Relaxed structures: InBSeF4

In InBSeF4, every Se atom was replaced by S or Te. Each began in the structure of InBSeF4, and the atoms and the lattice relaxed within its symmetry.

InBTeF4 (F-43m), held on the lattice of InBSeF4, relaxed in PBE (VASP):
{"group": "F-43m", "cell": {"a": 7.4}, "sites": [["B", "4d", 0.25, 0.25, 0.75], ["F", "16e", 0.1396, 0.1396, 0.8604], ["In", "4c", 0.25, 0.25, 0.25], ["Te", "4b", 0, 0, 0.5]]}
